Relaxed structures: Fm-3m NbN(100) on R3m MoS2(0001)

7 cells of NbN(100) on 8 of MoS2(0001), with [011] along [1-210]; the film is strained by +2.0% and +1.0% in the plane and −0.3% along its normal. The learned potential PET-MAD placed the film on the substrate, for up to three pairs of terminations. DFT then relaxed up to 6 Å on each side of the interface, with the rest of the substrate held and the rest of the film rigid, and the same atoms of each slab alone.

The strained slab of Fm-3m NbN(100) alone (42 N and 42 Nb atoms), relaxed in r2SCAN+rVV10:
84
Lattice="3.1776 0 0 0 22.0148 0 0 0 25.6" pbc="T T F"
N 0.718 0.79 7.181
N 0.717 3.938 7.18
N 0.717 7.081 7.176
N 0.717 10.228 7.183
N 0.718 13.373 7.175
N 0.717 16.517 7.183
N 0.719 19.663 7.174
Nb 2.325 2.368 7.504
Nb 2.329 5.514 7.502
Nb 2.325 8.656 7.503
Nb 2.329 11.807 7.503
Nb 2.327 14.947 7.503
Nb 2.326 18.097 7.503
Nb 2.33 21.236 7.502
Nb 0.535 0.776 9.465
Nb 0.535 3.912 9.465
Nb 0.535 7.065 9.463
Nb 0.534 10.203 9.466
Nb 0.536 13.35 9.462
Nb 0.536 16.496 9.466
Nb 0.537 19.637 9.462
N 2.127 2.343 9.594
N 2.128 5.488 9.589
N 2.126 8.633 9.593
N 2.127 11.777 9.591
N 2.127 14.922 9.591
N 2.128 18.066 9.592
N 2.128 21.213 9.588
N 0.725 0.789 11.662
N 0.724 3.935 11.662
N 0.725 7.079 11.66
N 0.723 10.225 11.663
N 0.725 13.37 11.659
N 0.724 16.515 11.663
N 0.725 19.66 11.659
Nb 2.349 2.362 11.814
Nb 2.348 5.509 11.814
Nb 2.349 8.651 11.814
Nb 2.348 11.801 11.814
Nb 2.349 14.94 11.814
Nb 2.349 18.09 11.815
Nb 2.348 21.232 11.814
Nb 0.348 0.766 13.89
N 1.936 2.338 13.89
Nb 0.348 3.911 13.89
N 1.936 5.483 13.89
Nb 0.348 7.056 13.89
N 1.936 8.628 13.89
Nb 0.348 10.201 13.89
N 1.936 11.773 13.89
Nb 0.348 13.346 13.89
N 1.936 14.918 13.89
Nb 0.348 16.491 13.89
N 1.936 18.063 13.89
Nb 0.348 19.636 13.89
N 1.936 21.208 13.89
N 0.353 0.772 16.047
N 0.353 3.917 16.047
N 0.353 7.062 16.047
N 0.353 10.207 16.047
N 0.353 13.352 16.047
N 0.353 16.497 16.047
N 0.353 19.642 16.047
Nb 1.941 2.342 16.214
Nb 1.941 5.487 16.214
Nb 1.941 8.632 16.214
Nb 1.941 11.777 16.214
Nb 1.941 14.922 16.214
Nb 1.941 18.067 16.214
Nb 1.941 21.212 16.214
Nb 0.352 0.77 18.134
Nb 0.352 3.914 18.134
Nb 0.352 7.059 18.134
Nb 0.352 10.204 18.134
Nb 0.352 13.349 18.134
Nb 0.352 16.494 18.134
Nb 0.352 19.639 18.134
N 1.944 2.344 18.402
N 1.944 5.489 18.402
N 1.944 8.634 18.402
N 1.944 11.779 18.402
N 1.944 14.924 18.402
N 1.944 18.069 18.402
N 1.944 21.214 18.402
